Relaxed structures from a DFT study of the reaction O-H* + SiHCl3 → O-SiHCl2* + HCl (first ligand exchange) on hydroxylated α-Al2O3(0001), with 15.3 bridging OH per nm²

They can include metastable forms and reference structures, such as a clean host or a free molecule. Learned potentials proposed many of the starting structures, and made any amorphous part.

A slab (Al49Cl3H22O84Si), relaxed in r2SCAN+rVV10 with the first 35 atoms held:
159
Lattice="12.5758 0 0 -6.2879 10.891 0 0 0 25" pbc="T T F"
Al 0.001 0 6
Al 8.085 1.556 6
Al 3.594 3.112 6
Al -0.897 4.668 6
Al 7.187 6.224 6
Al 2.696 7.78 6
Al -1.796 9.335 6
O 11.002 0.59 6.137
O 1.299 1.069 6.137
O 3.871 1.453 6.137
O 6.511 2.146 6.137
O 9.383 2.625 6.137
O -0.621 3.009 6.137
O 2.019 3.702 6.137
O 4.892 4.181 6.137
O 7.464 4.565 6.137
O -2.472 5.258 6.137
O 0.401 5.737 6.137
O 2.972 6.121 6.137
O 5.612 6.814 6.137
O -4.091 7.293 6.137
O -1.519 7.677 6.137
O 1.121 8.369 6.137
O 3.994 8.848 6.137
O 6.565 9.233 6.137
O -3.37 9.925 6.137
O -0.498 10.404 6.137
O 2.074 10.789 6.137
Al 5.391 1.038 7.002
Al 0.899 2.594 7.002
Al 8.984 4.149 7.002
Al 4.492 5.705 7.002
Al 0.001 7.261 7.002
Al -4.491 8.817 7.002
Al 3.594 10.373 7.002
Al 2.695 0.519 7.281
Al 10.78 2.075 7.281
Al 6.289 3.631 7.28
Al 1.797 5.187 7.28
Al -2.694 6.743 7.281
Al 5.39 8.299 7.281
Al 0.899 9.854 7.28
O 4.275 0.065 8.28
O 6.789 0.559 8.277
O 9.598 0.933 8.279
O -0.216 1.621 8.28
O 2.297 2.115 8.277
O 5.106 2.489 8.279
O 7.869 3.177 8.28
O 10.382 3.671 8.278
O 0.615 4.044 8.278
O 3.377 4.733 8.28
O 5.89 5.227 8.279
O 8.699 5.601 8.279
O -1.115 6.289 8.28
O 1.4 6.782 8.278
O 4.208 7.156 8.28
O 6.969 7.844 8.282
O -3.093 8.338 8.278
O -0.284 8.712 8.278
O 2.48 9.401 8.279
O 4.992 9.894 8.278
O -4.775 10.268 8.279
Al 8.086 1.554 9.15
Al 3.594 3.11 9.15
Al 2.696 7.779 9.149
Al 0.002 -0.001 9.151
Al -0.897 4.666 9.151
Al 7.188 6.222 9.152
Al -1.795 9.334 9.151
Al 5.387 1.038 9.611
Al 0.896 2.595 9.612
Al 8.981 4.15 9.611
Al 4.489 5.706 9.61
Al -0.003 7.262 9.611
Al -4.494 8.817 9.612
Al 3.591 10.373 9.611
O 8.36 0.12 10.463
O 11.186 0.477 10.468
O 1.112 0.965 10.466
O 3.866 1.676 10.459
O 6.697 2.033 10.463
O 9.198 2.52 10.465
O -0.624 3.232 10.463
O 2.204 3.592 10.468
O 4.705 4.078 10.467
O 7.462 4.788 10.464
O -2.289 5.145 10.468
O 0.212 5.63 10.462
O 2.972 6.343 10.467
O 5.793 6.699 10.474
O 8.297 7.187 10.467
O -1.521 7.9 10.464
O 1.305 8.26 10.462
O 3.808 8.744 10.466
O 6.563 9.456 10.464
O -3.187 9.813 10.468
O -0.685 10.3 10.466
Al 2.695 0.519 11.388
Al 10.781 2.073 11.386
Al 6.291 3.627 11.382
Al 1.793 5.184 11.388
Al -2.693 6.741 11.387
Al 5.392 8.297 11.387
Al 0.898 9.852 11.386
Al 12.554 0.021 11.723
Al 8.064 1.574 11.721
Al 3.574 3.129 11.719
Al -0.92 4.687 11.723
Al 7.165 6.243 11.725
Al 2.671 7.799 11.718
Al -1.82 9.357 11.722
O 5.121 2.649 12.547
O 6.939 0.444 12.61
H 4.819 0.604 12.645
O 9.605 1.097 12.567
O -0.423 1.542 12.628
O 2.445 2.004 12.606
H 0.33 2.157 12.649
O 7.665 3.097 12.627
O -2.045 3.554 12.61
H 8.422 3.707 12.646
O 0.623 4.212 12.566
O 3.176 4.653 12.637
O 6.047 5.105 12.62
H 3.923 5.277 12.624
O 8.707 5.767 12.568
O -1.32 6.209 12.628
O 1.532 6.673 12.584
H -0.565 6.822 12.642
O 4.209 7.326 12.58
O 6.763 7.765 12.63
O -2.944 8.223 12.61
H 7.518 8.378 12.65
O -0.279 8.882 12.568
O 2.271 9.318 12.628
O 5.144 9.776 12.615
H 3.022 9.937 12.649
O -4.769 10.437 12.569
O -2.221 10.879 12.627
H 7.335 0.159 13.437
H 2.823 1.734 13.446
H -1.651 3.268 13.438
H 6.473 4.79 13.421
H -2.548 7.938 13.437
H 5.555 9.491 13.434
H 9.773 1.353 13.473
H 5.294 2.847 13.467
H 0.795 4.452 13.476
H 8.876 6.024 13.474
H 1.838 6.423 13.458
H 4.349 7.658 13.467
H -0.115 9.146 13.473
H -4.6 10.694 13.475
H 4.407 5.602 14.784
Cl 3.939 2.881 15.708
Cl 1.662 5.319 15.742
Si 3.66 4.897 15.824
Cl 4.332 5.508 17.647

A slab (Al49Cl3H22O84Si), relaxed in r2SCAN+rVV10 with the first 35 atoms held:
159
Lattice="12.5758 0 0 -6.2879 10.891 0 0 0 25" pbc="T T F"
Al 0.001 0 6
Al 8.085 1.556 6
Al 3.594 3.112 6
Al -0.897 4.668 6
Al 7.187 6.224 6
Al 2.696 7.78 6
Al -1.796 9.335 6
O 11.002 0.59 6.137
O 1.299 1.069 6.137
O 3.871 1.453 6.137
O 6.511 2.146 6.137
O 9.383 2.625 6.137
O -0.621 3.009 6.137
O 2.019 3.702 6.137
O 4.892 4.181 6.137
O 7.464 4.565 6.137
O -2.472 5.258 6.137
O 0.401 5.737 6.137
O 2.972 6.121 6.137
O 5.612 6.814 6.137
O -4.091 7.293 6.137
O -1.519 7.677 6.137
O 1.121 8.369 6.137
O 3.994 8.848 6.137
O 6.565 9.233 6.137
O -3.37 9.925 6.137
O -0.498 10.404 6.137
O 2.074 10.789 6.137
Al 5.391 1.038 7.002
Al 0.899 2.594 7.002
Al 8.984 4.149 7.002
Al 4.492 5.705 7.002
Al 0.001 7.261 7.002
Al -4.491 8.817 7.002
Al 3.594 10.373 7.002
Al 2.695 0.519 7.281
Al 10.78 2.075 7.281
Al 6.289 3.631 7.28
Al 1.797 5.187 7.281
Al -2.694 6.743 7.28
Al 5.39 8.299 7.281
Al 0.899 9.854 7.28
O 4.275 0.066 8.28
O 6.789 0.559 8.277
O 9.598 0.933 8.279
O -0.216 1.621 8.281
O 2.297 2.116 8.278
O 5.106 2.49 8.28
O 7.869 3.177 8.28
O 10.382 3.671 8.278
O 0.616 4.044 8.279
O 3.378 4.733 8.281
O 5.89 5.226 8.278
O 8.699 5.601 8.278
O -1.115 6.289 8.28
O 1.399 6.783 8.277
O 4.208 7.156 8.279
O 6.97 7.845 8.28
O -3.093 8.338 8.278
O -0.284 8.713 8.278
O 2.479 9.401 8.279
O 4.992 9.894 8.278
O -4.775 10.268 8.279
Al 8.086 1.554 9.15
Al 2.695 7.779 9.149
Al 0.001 -0.001 9.152
Al 3.594 3.11 9.151
Al -0.897 4.667 9.151
Al 7.188 6.222 9.15
Al -1.796 9.334 9.15
Al 5.388 1.038 9.611
Al 0.896 2.595 9.612
Al 8.982 4.15 9.61
Al 4.488 5.707 9.611
Al -0.003 7.262 9.611
Al -4.494 8.818 9.612
Al 3.591 10.373 9.611
O 8.361 0.12 10.464
O 11.186 0.478 10.468
O 1.112 0.965 10.467
O 3.868 1.678 10.462
O 6.697 2.033 10.465
O 9.197 2.52 10.466
O -0.623 3.233 10.463
O 2.205 3.592 10.471
O 4.705 4.079 10.471
O 7.463 4.788 10.463
O -2.289 5.146 10.467
O 0.211 5.631 10.462
O 2.968 6.341 10.462
O 5.797 6.7 10.467
O 8.298 7.188 10.466
O -1.521 7.901 10.463
O 1.304 8.261 10.463
O 3.806 8.742 10.464
O 6.563 9.456 10.464
O -3.187 9.814 10.467
O -0.685 10.301 10.466
Al 2.696 0.519 11.386
Al 10.782 2.074 11.387
Al 6.293 3.63 11.38
Al 1.792 5.187 11.389
Al -2.693 6.742 11.387
Al 5.39 8.297 11.387
Al 0.899 9.852 11.387
Al 12.554 0.02 11.725
Al 8.065 1.574 11.721
Al 3.574 3.133 11.724
Al -0.922 4.688 11.722
Al 7.165 6.245 11.722
Al 2.672 7.799 11.719
Al -1.819 9.356 11.721
O 6.942 0.443 12.614
H 4.82 0.601 12.642
O 9.606 1.1 12.567
O -0.422 1.542 12.629
O 2.447 2.003 12.606
H 0.331 2.156 12.647
O 5.121 2.646 12.553
O 7.663 3.096 12.629
O -2.045 3.555 12.61
H 8.419 3.707 12.65
O 0.621 4.213 12.564
O 3.174 4.658 12.641
O 6.047 5.107 12.617
H 3.92 5.284 12.63
O 8.705 5.767 12.568
O -1.322 6.21 12.626
O 1.533 6.672 12.588
H -0.566 6.823 12.646
O 4.216 7.316 12.554
O 6.761 7.765 12.629
O -2.944 8.223 12.61
O -0.279 8.883 12.569
O 2.273 9.318 12.629
O 5.138 9.778 12.607
H 3.03 9.928 12.649
O -4.768 10.437 12.567
O -2.221 10.877 12.627
H 7.513 8.381 12.651
H 7.348 0.151 13.433
H 2.818 1.719 13.444
H -1.651 3.273 13.438
H 6.476 4.803 13.421
H -2.545 7.938 13.436
H 5.515 9.492 13.442
H 9.774 1.356 13.473
H 5.343 2.828 13.464
H 0.791 4.443 13.477
H 8.874 6.029 13.473
H 1.871 6.43 13.454
H 4.38 7.528 13.472
H -0.119 9.151 13.473
H -4.594 10.676 13.477
H 4.582 4.232 14.883
Cl 1.897 3.434 15.689
Cl 3.05 6.552 15.7
Si 3.565 4.584 15.87
Cl 4.334 4.292 17.732

A slab (Al49Cl3H22O84Si), relaxed in r2SCAN+rVV10 with the first 35 atoms held:
159
Lattice="12.5758 0 0 -6.2879 10.891 0 0 0 25" pbc="T T F"
Al 0.001 0 6
Al 8.085 1.556 6
Al 3.594 3.112 6
Al -0.897 4.668 6
Al 7.187 6.224 6
Al 2.696 7.78 6
Al -1.796 9.335 6
O 11.002 0.59 6.137
O 1.299 1.069 6.137
O 3.871 1.453 6.137
O 6.511 2.146 6.137
O 9.383 2.625 6.137
O -0.621 3.009 6.137
O 2.019 3.702 6.137
O 4.892 4.181 6.137
O 7.464 4.565 6.137
O -2.472 5.258 6.137
O 0.401 5.737 6.137
O 2.972 6.121 6.137
O 5.612 6.814 6.137
O -4.091 7.293 6.137
O -1.519 7.677 6.137
O 1.121 8.369 6.137
O 3.994 8.848 6.137
O 6.565 9.233 6.137
O -3.37 9.925 6.137
O -0.498 10.404 6.137
O 2.074 10.789 6.137
Al 5.391 1.038 7.002
Al 0.899 2.594 7.002
Al 8.984 4.149 7.002
Al 4.492 5.705 7.002
Al 0.001 7.261 7.002
Al -4.491 8.817 7.002
Al 3.594 10.373 7.002
Al 2.695 0.519 7.281
Al 10.78 2.075 7.281
Al 6.289 3.631 7.281
Al 1.797 5.187 7.281
Al -2.694 6.743 7.281
Al 5.39 8.299 7.281
Al 0.899 9.854 7.28
O 4.275 0.066 8.279
O 6.789 0.559 8.278
O 9.598 0.933 8.28
O -0.217 1.621 8.281
O 2.297 2.115 8.278
O 5.106 2.489 8.279
O 7.869 3.177 8.28
O 10.382 3.671 8.279
O 0.615 4.045 8.279
O 3.377 4.733 8.28
O 5.891 5.226 8.277
O 8.7 5.6 8.279
O -1.114 6.288 8.28
O 1.399 6.783 8.278
O 4.208 7.156 8.278
O 6.97 7.845 8.28
O -3.093 8.339 8.277
O -0.283 8.712 8.278
O 2.478 9.401 8.28
O 4.992 9.895 8.278
O -4.775 10.268 8.279
Al 2.696 7.778 9.149
Al -1.795 9.334 9.149
Al 8.086 1.555 9.151
Al 3.594 3.11 9.151
Al -0.897 4.666 9.151
Al 7.188 6.222 9.151
Al -6.287 10.889 9.152
Al 5.387 1.039 9.611
Al 0.896 2.594 9.612
Al 8.981 4.15 9.611
Al 4.489 5.705 9.611
Al -0.003 7.262 9.611
Al -4.494 8.817 9.611
Al 3.59 10.373 9.611
O 8.361 0.119 10.467
O 11.184 0.477 10.47
O 1.111 0.964 10.467
O 3.868 1.677 10.463
O 6.695 2.034 10.467
O 9.197 2.52 10.467
O -0.623 3.233 10.464
O 2.203 3.589 10.468
O 4.705 4.076 10.466
O 7.463 4.788 10.463
O -2.288 5.145 10.469
O 0.214 5.633 10.467
O 2.969 6.343 10.46
O 5.798 6.7 10.465
O 8.299 7.188 10.466
O -1.523 7.9 10.46
O 1.306 8.257 10.469
O 3.806 8.744 10.465
O 6.563 9.456 10.463
O -3.188 9.814 10.466
O -0.685 10.3 10.462
Al 2.695 0.518 11.387
Al 10.781 2.073 11.387
Al 6.289 3.629 11.386
Al 1.798 5.184 11.387
Al -2.693 6.742 11.387
Al 5.392 8.295 11.384
Al 0.897 9.852 11.387
Al 12.552 0.018 11.725
Al 8.063 1.576 11.721
Al 3.572 3.132 11.722
Al -0.92 4.688 11.723
Al 7.165 6.243 11.722
Al 2.675 7.795 11.719
Al -1.821 9.357 11.718
O 4.221 7.317 12.549
O 6.934 0.444 12.604
H 4.821 0.6 12.649
O 9.602 1.099 12.574
O -0.423 1.541 12.629
O 2.446 1.999 12.609
O 5.113 2.656 12.568
O 7.663 3.096 12.628
O -2.043 3.554 12.612
H 8.416 3.711 12.649
O 0.621 4.212 12.569
O 3.171 4.653 12.627
O 6.044 5.109 12.612
H 3.923 5.269 12.648
O 8.707 5.768 12.568
O -1.32 6.21 12.631
O 1.554 6.665 12.613
O 6.764 7.765 12.627
O -2.942 8.224 12.609
H 7.518 8.379 12.648
O -0.278 8.88 12.554
O 2.273 9.314 12.64
O 5.14 9.775 12.612
O -4.769 10.434 12.567
O -2.22 10.877 12.626
H 0.331 2.154 12.651
H -0.566 6.824 12.651
H 3.028 9.928 12.657
H 7.317 0.163 13.437
H 2.838 1.713 13.437
H -1.641 3.269 13.436
H 6.451 4.817 13.432
H 1.957 6.376 13.436
H -2.547 7.943 13.438
H 5.533 9.478 13.436
H 9.765 1.383 13.473
H 5.277 2.919 13.473
H 0.788 4.477 13.474
H 8.875 6.026 13.474
H 4.382 7.551 13.463
H -0.13 9.103 13.472
H -4.599 10.685 13.474
H 2.033 9.904 15.331
Cl 0.067 7.812 15.701
Cl 3.343 7.372 15.82
Si 1.838 8.706 16.149
Cl 1.847 9.216 18.116

A slab (Al49Cl3H22O84Si), relaxed in r2SCAN+rVV10 with the first 35 atoms held:
159
Lattice="12.5758 0 0 -6.2879 10.891 0 0 0 25" pbc="T T F"
Al 0.001 0 6
Al 8.085 1.556 6
Al 3.594 3.112 6
Al -0.897 4.668 6
Al 7.187 6.224 6
Al 2.696 7.78 6
Al -1.796 9.335 6
O 11.002 0.59 6.137
O 1.299 1.069 6.137
O 3.871 1.453 6.137
O 6.511 2.146 6.137
O 9.383 2.625 6.137
O -0.621 3.009 6.137
O 2.019 3.702 6.137
O 4.892 4.181 6.137
O 7.464 4.565 6.137
O -2.472 5.258 6.137
O 0.401 5.737 6.137
O 2.972 6.121 6.137
O 5.612 6.814 6.137
O -4.091 7.293 6.137
O -1.519 7.677 6.137
O 1.121 8.369 6.137
O 3.994 8.848 6.137
O 6.565 9.233 6.137
O -3.37 9.925 6.137
O -0.498 10.404 6.137
O 2.074 10.788 6.137
Al 5.39 1.038 7.002
Al 0.899 2.594 7.002
Al 8.984 4.149 7.002
Al 4.492 5.705 7.002
Al 0.001 7.261 7.002
Al -4.49 8.817 7.002
Al 3.594 10.373 7.002
Al 2.695 0.519 7.281
Al 10.78 2.075 7.281
Al 6.289 3.631 7.28
Al 1.797 5.187 7.281
Al -2.694 6.743 7.281
Al 5.391 8.299 7.281
Al 0.898 9.854 7.281
O 4.275 0.066 8.28
O 6.789 0.559 8.278
O 9.598 0.933 8.28
O -0.217 1.621 8.282
O 2.297 2.115 8.278
O 5.106 2.489 8.278
O 7.869 3.177 8.28
O 10.382 3.671 8.278
O 0.615 4.044 8.279
O 3.377 4.733 8.28
O 5.89 5.227 8.277
O 8.7 5.6 8.279
O -1.114 6.289 8.28
O 1.398 6.783 8.278
O 4.208 7.157 8.279
O 6.971 7.845 8.28
O -3.092 8.339 8.278
O -0.283 8.712 8.279
O 2.479 9.401 8.281
O 4.992 9.895 8.279
O -4.775 10.268 8.279
Al 8.085 1.555 9.15
Al 2.695 7.778 9.15
Al 3.594 3.111 9.151
Al -0.896 4.667 9.151
Al 7.188 6.222 9.15
Al -1.795 9.334 9.151
Al -6.286 10.889 9.152
Al 5.387 1.038 9.611
Al 0.896 2.594 9.612
Al 8.981 4.15 9.611
Al 4.489 5.706 9.61
Al -0.002 7.262 9.612
Al -4.492 8.817 9.611
Al 3.59 10.373 9.611
O 8.361 0.119 10.468
O 11.183 0.476 10.474
O 1.111 0.964 10.467
O 3.869 1.677 10.463
O 6.695 2.036 10.463
O 9.198 2.52 10.467
O -0.623 3.232 10.464
O 2.202 3.59 10.468
O 4.705 4.077 10.465
O 7.462 4.787 10.463
O -2.288 5.145 10.468
O 0.213 5.632 10.465
O 2.968 6.344 10.459
O 5.799 6.701 10.463
O 8.299 7.187 10.466
O -1.522 7.9 10.463
O 1.306 8.259 10.468
O 3.806 8.745 10.467
O 6.564 9.456 10.463
O -3.187 9.813 10.468
O -0.686 10.298 10.463
Al 2.696 0.518 11.387
Al 10.781 2.073 11.387
Al 6.288 3.629 11.386
Al 1.797 5.186 11.388
Al -2.693 6.741 11.387
Al 5.393 8.295 11.382
Al 0.894 9.852 11.389
Al 12.554 0.019 11.725
Al 8.061 1.576 11.719
Al 3.57 3.133 11.722
Al -0.92 4.688 11.722
Al 7.166 6.242 11.721
Al 2.676 7.797 11.719
Al -1.819 9.355 11.723
O 4.222 7.317 12.547
O 6.922 0.449 12.585
H 4.825 0.599 12.642
O 9.599 1.102 12.581
O -0.423 1.541 12.63
O 2.446 1.999 12.61
O 5.111 2.659 12.569
O 7.661 3.095 12.629
O -2.042 3.553 12.614
H 8.412 3.713 12.65
O 0.621 4.213 12.569
O 3.169 4.655 12.627
O 6.041 5.111 12.61
H 3.92 5.272 12.645
O 8.707 5.765 12.567
O -1.321 6.21 12.627
O 1.546 6.671 12.603
H -0.568 6.825 12.648
O 6.767 7.764 12.627
O -2.943 8.222 12.61
H 7.524 8.374 12.647
O -0.276 8.879 12.566
O 2.278 9.32 12.638
O 5.15 9.772 12.62
H 3.024 9.944 12.626
O -4.767 10.435 12.569
O -2.219 10.877 12.628
H 0.331 2.155 12.651
H 2.845 1.714 13.436
H -1.629 3.27 13.434
H 6.438 4.826 13.436
H 1.922 6.406 13.446
H -2.548 7.938 13.438
H 5.579 9.456 13.419
H 7.229 0.199 13.459
H 9.74 1.434 13.467
H 5.273 2.925 13.473
H 0.789 4.475 13.474
H 8.875 6.021 13.473
H 4.396 7.513 13.467
H -0.104 9.119 13.476
H -4.6 10.696 13.474
H 3.528 10.246 14.796
Cl 3.033 7.527 15.709
Cl 0.78 9.987 15.746
Si 2.773 9.545 15.833
Cl 3.444 10.143 17.66

A slab (Al49Cl2H21O84Si), relaxed in r2SCAN+rVV10 with the first 35 atoms held:
157
Lattice="12.5758 0 0 -6.2879 10.891 0 0 0 25" pbc="T T F"
Al 0.001 0 6
Al 8.085 1.556 6
Al 3.594 3.112 6
Al -0.897 4.668 6
Al 7.187 6.224 6
Al 2.696 7.78 6
Al -1.796 9.335 6
O 11.002 0.59 6.137
O 1.299 1.069 6.137
O 3.871 1.453 6.137
O 6.511 2.146 6.137
O 9.383 2.625 6.137
O -0.621 3.009 6.137
O 2.019 3.702 6.137
O 4.892 4.181 6.137
O 7.464 4.565 6.137
O -2.472 5.258 6.137
O 0.401 5.737 6.137
O 2.972 6.121 6.137
O 5.612 6.814 6.137
O -4.091 7.293 6.137
O -1.519 7.677 6.137
O 1.121 8.369 6.137
O 3.994 8.848 6.137
O 6.565 9.233 6.137
O -3.37 9.925 6.137
O -0.498 10.404 6.137
O 2.074 10.789 6.137
Al 5.391 1.038 7.002
Al 0.899 2.594 7.002
Al 8.984 4.149 7.002
Al 4.492 5.705 7.002
Al 0.001 7.261 7.002
Al -4.491 8.817 7.002
Al 3.594 10.373 7.002
Al 2.696 0.519 7.279
Al 10.779 2.075 7.28
Al 6.289 3.631 7.281
Al 1.797 5.188 7.281
Al -2.695 6.742 7.281
Al 5.391 8.299 7.282
Al 0.899 9.855 7.28
O 4.276 0.065 8.277
O 6.79 0.561 8.277
O 9.598 0.934 8.278
O -0.215 1.622 8.279
O 2.298 2.114 8.274
O 5.107 2.489 8.278
O 7.869 3.178 8.28
O 10.381 3.671 8.275
O 0.616 4.048 8.281
O 3.375 4.736 8.286
O 5.889 5.226 8.275
O 8.7 5.601 8.278
O -1.11 6.287 8.283
O 1.401 6.783 8.284
O 4.202 7.153 8.287
O 6.97 7.845 8.277
O -3.091 8.339 8.275
O -0.28 8.711 8.28
O 2.475 9.402 8.281
O 4.991 9.895 8.276
O -4.775 10.269 8.276
Al 3.597 3.107 9.147
Al -0.899 4.662 9.149
Al 7.185 6.222 9.149
Al -1.794 9.334 9.148
Al 8.087 1.556 9.153
Al 2.692 7.786 9.157
Al -6.287 10.889 9.15
Al 5.392 1.037 9.611
Al 0.894 2.589 9.606
Al 8.981 4.151 9.611
Al 4.487 5.707 9.616
Al 0 7.264 9.614
Al -4.492 8.819 9.608
Al 3.591 10.377 9.612
O 8.361 0.122 10.464
O 11.188 0.481 10.464
O 1.114 0.965 10.464
O 3.873 1.674 10.462
O 6.697 2.034 10.468
O 9.199 2.522 10.466
O -0.624 3.238 10.453
O 2.212 3.578 10.455
O 4.707 4.076 10.465
O 7.463 4.789 10.462
O -2.283 5.148 10.464
O 0.23 5.645 10.489
O 2.948 6.34 10.497
O 5.803 6.702 10.452
O 8.298 7.189 10.461
O -1.525 7.898 10.456
O 1.309 8.248 10.487
O 3.805 8.742 10.456
O 6.565 9.459 10.456
O -3.186 9.815 10.462
O -0.682 10.298 10.458
Al 2.696 0.516 11.385
Al 10.784 2.079 11.386
Al 6.295 3.631 11.39
Al 1.812 5.149 11.37
Al -2.703 6.744 11.382
Al 5.401 8.303 11.378
Al 0.902 9.857 11.391
Al 12.554 0.02 11.724
Al 8.065 1.577 11.728
Al 3.585 3.121 11.718
Al -0.919 4.698 11.721
Al 7.162 6.246 11.72
Al 2.692 7.808 11.738
Al -1.82 9.358 11.715
O 0.638 4.229 12.523
O 4.251 7.326 12.507
O -0.275 8.876 12.535
O 6.936 0.444 12.606
H 4.827 0.596 12.649
O 9.61 1.109 12.567
O -0.417 1.548 12.622
O 2.446 2.005 12.609
H 0.35 2.143 12.625
O 5.118 2.656 12.569
O 7.663 3.1 12.627
O -2.034 3.566 12.609
O 3.166 4.648 12.613
O 6.033 5.116 12.603
H 3.917 5.265 12.64
O 8.704 5.768 12.563
O -1.322 6.223 12.62
H -0.628 6.901 12.601
O 6.771 7.77 12.618
O -2.942 8.226 12.604
H 7.526 8.381 12.646
O 2.281 9.328 12.628
O 5.135 9.785 12.593
O -4.765 10.438 12.561
O -2.219 10.878 12.622
H 8.412 3.719 12.653
H 3.034 9.943 12.659
O 1.63 6.727 12.826
H 2.833 1.714 13.437
H -1.659 3.281 13.446
H 6.401 4.849 13.448
H 4.439 7.421 13.441
H -2.568 7.959 13.447
H 5.467 9.492 13.444
H 7.29 0.157 13.451
H 9.775 1.345 13.479
H 5.287 2.901 13.478
H 0.867 4.266 13.45
H 8.874 6.021 13.47
H -0.122 9.055 13.465
H -4.593 10.661 13.475
Si 1.613 6.544 14.408
H 1.169 5.22 14.867
Cl 3.399 6.842 15.411
Cl 0.325 7.84 15.39

A slab (Al49Cl2H21O84Si), relaxed in r2SCAN+rVV10 with the first 35 atoms held:
157
Lattice="12.5758 0 0 -6.2879 10.891 0 0 0 25" pbc="T T F"
Al 0.001 0 6
Al 8.085 1.556 6
Al 3.594 3.112 6
Al -0.897 4.668 6
Al 7.187 6.224 6
Al 2.696 7.78 6
Al -1.796 9.335 6
O 11.002 0.59 6.137
O 1.299 1.069 6.137
O 3.871 1.453 6.137
O 6.511 2.146 6.137
O 9.383 2.625 6.137
O -0.621 3.009 6.137
O 2.019 3.702 6.137
O 4.892 4.181 6.137
O 7.464 4.565 6.137
O -2.472 5.258 6.137
O 0.401 5.737 6.137
O 2.972 6.121 6.137
O 5.612 6.814 6.137
O -4.091 7.293 6.137
O -1.519 7.677 6.137
O 1.121 8.369 6.137
O 3.994 8.848 6.137
O 6.565 9.233 6.137
O -3.37 9.925 6.137
O -0.498 10.404 6.137
O 2.074 10.789 6.137
Al 5.391 1.038 7.002
Al 0.899 2.594 7.002
Al 8.984 4.149 7.002
Al 4.492 5.705 7.002
Al 0.001 7.261 7.002
Al -4.491 8.817 7.002
Al 3.594 10.373 7.002
Al 2.695 0.519 7.279
Al 10.78 2.075 7.28
Al 6.289 3.631 7.281
Al 1.797 5.187 7.282
Al -2.695 6.742 7.281
Al 5.391 8.299 7.282
Al 0.899 9.856 7.28
O 4.277 0.065 8.277
O 6.791 0.56 8.278
O 9.598 0.933 8.279
O -0.215 1.622 8.278
O 2.298 2.114 8.274
O 5.107 2.488 8.278
O 7.869 3.177 8.28
O 10.382 3.671 8.275
O 0.616 4.048 8.28
O 3.376 4.736 8.286
O 5.89 5.225 8.274
O 8.7 5.6 8.277
O -1.11 6.288 8.284
O 1.4 6.785 8.284
O 4.201 7.153 8.287
O 6.97 7.845 8.276
O -3.09 8.338 8.275
O -0.279 8.712 8.281
O 2.474 9.401 8.282
O 4.991 9.894 8.277
O -4.775 10.268 8.276
Al 3.596 3.107 9.148
Al 7.185 6.221 9.148
Al -1.794 9.335 9.145
Al 0.002 0 9.151
Al 8.087 1.556 9.152
Al -0.898 4.663 9.151
Al 2.692 7.785 9.154
Al 5.392 1.039 9.611
Al 0.895 2.591 9.608
Al 8.981 4.151 9.611
Al 4.485 5.705 9.618
Al 0 7.262 9.614
Al -4.494 8.819 9.607
Al 3.593 10.376 9.612
O 8.363 0.12 10.466
O 11.187 0.482 10.465
O 1.112 0.964 10.463
O 3.873 1.673 10.462
O 6.698 2.032 10.469
O 9.2 2.522 10.466
O -0.623 3.239 10.454
O 2.212 3.578 10.454
O 4.71 4.073 10.463
O 7.464 4.788 10.462
O -2.283 5.149 10.462
O 0.231 5.648 10.489
O 2.944 6.339 10.497
O 5.802 6.7 10.452
O 8.298 7.188 10.457
O -1.522 7.902 10.461
O 1.302 8.249 10.495
O 3.804 8.74 10.456
O 6.565 9.459 10.457
O -3.186 9.817 10.459
O -0.68 10.3 10.462
Al 2.693 0.519 11.387
Al 10.786 2.082 11.39
Al 6.295 3.63 11.39
Al 1.811 5.144 11.389
Al -2.705 6.743 11.379
Al 5.403 8.301 11.379
Al 0.903 9.856 11.389
Al 12.552 0.021 11.726
Al 8.069 1.578 11.725
Al 3.586 3.122 11.718
Al -0.915 4.701 11.723
Al 7.162 6.244 11.72
Al 2.698 7.796 11.728
Al -1.826 9.36 11.707
O 0.636 4.232 12.527
O 4.255 7.318 12.504
O 6.948 0.438 12.614
H 4.814 0.608 12.648
O 9.61 1.109 12.57
O -0.418 1.549 12.622
O 2.445 2.003 12.6
H 0.343 2.153 12.637
O 5.121 2.65 12.569
O 7.665 3.099 12.627
O -2.033 3.57 12.61
O 3.17 4.643 12.608
O 6.037 5.112 12.605
O 8.705 5.767 12.56
O -1.329 6.23 12.617
H -0.632 6.903 12.596
O 6.772 7.77 12.615
O -2.956 8.232 12.592
H 7.529 8.379 12.641
O -0.289 8.886 12.572
O 2.281 9.314 12.636
O 5.131 9.783 12.593
O -4.768 10.438 12.562
O -2.219 10.876 12.623
H 8.415 3.716 12.651
H 3.91 5.27 12.65
H 3.04 9.922 12.672
O 1.632 6.726 12.836
H 7.345 0.166 13.445
H 2.809 1.731 13.446
H 6.412 4.842 13.446
H 4.429 7.421 13.44
H -2.599 7.964 13.441
H 5.461 9.491 13.446
H 9.779 1.359 13.478
H 5.281 2.906 13.477
H -1.654 3.3 13.45
H 0.828 4.351 13.46
H 8.881 6.003 13.47
H -0.193 9.227 13.462
H -4.599 10.667 13.475
Si 1.52 6.953 14.411
H 0.674 8.071 14.838
Cl 0.718 5.325 15.419
Cl 3.306 7.253 15.423
